Relaxed structures from a DFT study of a recoiling O atom in MgO (Fm-3m); bonded to 6 Mg, 184-atom cell at 0 K, 46° from pointing at a bonded neighbour, on a line that passes 0.8 Å from the Mg atom 3.5 Å ahead

They can include metastable forms, forms that only their symmetry keeps from distorting, and reference structures, such as a clean host or a free molecule. Many lattices were held, and may come from another functional. Learned potentials proposed many of the starting structures, and made any amorphous part.

A supercell after a recoil (92 Mg and 92 O atoms), relaxed in r2SCAN:
184
Lattice="-10.4877 4.1951 6.2926 2.0975 2.0975 12.5853 0 12.5853 4.1951" pbc="T T T"
O -2.054 2.045 2.023
O 0.041 4.143 2.025
Mg 0.037 2.065 2.056
O -0.361 10.024 3.719
O -4.144 2.037 4.12
Mg -2.055 2.041 4.128
Mg -4.151 4.131 4.122
O -2.056 4.132 4.123
Mg 0.048 4.134 4.129
O -4.166 6.21 4.117
Mg -2.079 6.208 4.115
O 0.046 6.197 4.123
Mg 0.028 8.183 4.107
O -2.129 8.252 4.113
O 0.042 2.063 4.154
O -2.052 2.042 6.224
Mg 0.046 2.049 6.231
O -4.138 4.14 6.225
Mg -2.048 4.137 6.224
O 0.05 4.14 6.229
O -8.258 4.213 6.224
Mg -6.215 4.167 6.23
Mg -4.137 6.239 6.22
O -2.046 6.229 6.223
Mg 0.048 6.225 6.233
Mg -8.309 6.261 6.208
O -6.214 6.257 6.216
Mg -6.239 8.337 6.223
O -4.146 8.337 6.222
Mg -2.051 8.329 6.204
O 0.049 8.342 6.213
Mg -4.157 10.428 6.231
O -2.04 10.429 6.212
O -4.143 12.524 6.219
Mg -2.034 12.526 6.224
O 0.054 12.603 6.304
Mg 0.062 10.441 6.369
O 0.05 2.043 8.314
Mg -8.325 4.129 8.334
O -6.214 4.141 8.332
Mg -4.133 4.139 8.325
O -2.045 4.137 8.321
Mg 0.048 4.135 8.321
Mg -6.218 6.241 8.325
O -4.135 6.238 8.321
Mg -2.047 6.235 8.318
O 0.05 6.233 8.319
Mg -8.335 8.345 8.322
O -6.23 8.344 8.322
Mg -4.14 8.333 8.318
O -2.045 8.334 8.314
Mg 0.05 8.32 8.329
O -8.338 10.426 8.319
Mg -6.244 10.434 8.319
O -4.146 10.431 8.318
Mg -2.06 10.43 8.33
Mg -8.359 12.523 8.314
O -6.245 12.529 8.319
Mg -4.145 12.528 8.317
O -2.053 12.527 8.325
Mg 0.055 12.559 8.345
Mg -6.231 14.624 8.307
O 0.051 10.43 8.357
Mg -6.233 4.144 10.423
O -4.137 4.139 10.42
Mg -2.046 4.135 10.414
O 0.05 4.131 10.416
Mg -8.333 6.242 10.439
O -6.228 6.239 10.43
Mg -4.137 6.235 10.419
O -2.046 6.232 10.414
Mg 0.049 6.231 10.415
O -8.335 8.342 10.428
Mg -6.239 8.331 10.417
O -4.143 8.332 10.415
Mg -2.049 8.329 10.414
O 0.047 8.324 10.413
Mg -8.331 10.423 10.418
O -6.243 10.43 10.417
Mg -4.147 10.426 10.416
O -2.054 10.426 10.413
Mg 0.046 10.426 10.419
O -8.35 12.536 10.415
Mg -6.231 12.517 10.415
O -4.149 12.524 10.41
Mg -2.058 12.526 10.412
O 0.045 12.532 10.418
Mg -8.189 14.634 10.424
O -6.202 14.625 10.419
Mg -4.136 14.625 10.42
O -10.023 15.031 10.825
Mg -4.144 4.138 12.513
O -2.05 4.135 12.512
Mg 0.035 4.146 12.511
O -8.336 6.241 12.52
Mg -6.237 6.238 12.519
O -4.144 6.234 12.516
Mg -2.052 6.234 12.511
O 0.043 6.23 12.507
Mg -8.339 8.337 12.517
O -6.242 8.334 12.515
Mg -4.147 8.33 12.511
O -2.055 8.325 12.506
Mg 0.041 8.323 12.505
O -8.343 10.436 12.513
Mg -6.244 10.431 12.514
O -4.151 10.425 12.508
Mg -2.057 10.422 12.505
O 0.037 10.418 12.493
Mg -8.338 12.546 12.517
O -6.237 12.525 12.511
Mg -4.149 12.524 12.506
O -2.072 12.525 12.489
Mg 0.017 12.521 12.488
Mg -6.213 14.629 12.545
O -4.137 14.624 12.519
Mg -2.049 14.624 12.515
O -8.258 14.63 12.597
O -0.032 12.517 14.53
Mg -2.047 4.135 14.609
Mg -8.341 6.245 14.6
O -6.245 6.232 14.616
Mg -4.147 6.233 14.611
O -2.054 6.228 14.606
Mg 0.038 6.232 14.607
O -8.34 8.334 14.608
Mg -6.241 8.331 14.61
O -4.152 8.326 14.607
Mg -2.057 8.323 14.603
O 0.035 8.313 14.597
Mg -8.338 10.432 14.607
O -6.244 10.43 14.607
Mg -4.152 10.425 14.604
O -2.07 10.417 14.597
Mg 0.033 10.414 14.595
O -8.34 12.523 14.617
Mg -6.239 12.527 14.61
O -4.151 12.524 14.605
Mg -2.076 12.518 14.579
Mg -8.308 14.626 14.64
O -6.217 14.625 14.636
Mg -4.139 14.625 14.618
O -2.053 14.625 14.613
Mg 0.045 14.606 14.61
O -8.329 16.726 14.64
O -8.341 6.224 16.716
Mg -6.241 6.233 16.722
O -4.142 6.227 16.706
Mg -8.343 8.341 16.692
O -6.245 8.337 16.701
Mg -4.148 8.326 16.703
O -8.342 10.425 16.699
Mg -6.244 10.432 16.7
O -4.153 10.425 16.703
Mg -2.076 10.398 16.699
Mg -8.34 12.517 16.702
O -6.242 12.525 16.705
Mg -4.155 12.524 16.705
O -2.09 12.522 16.704
Mg -0.103 12.509 16.692
O -8.336 14.618 16.711
Mg -6.233 14.625 16.713
O -4.143 14.625 16.714
Mg -2.06 14.632 16.709
O 0.057 14.614 16.709
Mg -8.336 16.724 16.71
O -6.236 16.726 16.713
Mg -8.323 6.383 18.824
O -8.346 8.37 18.798
Mg -8.34 10.43 18.799
O -6.238 10.441 18.797
O -8.343 12.503 18.781
Mg -6.242 12.528 18.801
O -4.147 12.529 18.808
Mg -8.347 14.593 18.78
O -6.24 14.624 18.799
Mg -4.146 14.622 18.806
O -8.343 16.719 18.769
Mg -6.231 16.72 18.797
O -4.144 16.72 18.806
O -8.351 14.544 20.824
Mg -8.363 16.704 20.756
Mg -8.349 12.504 20.874
O -6.252 16.718 20.911
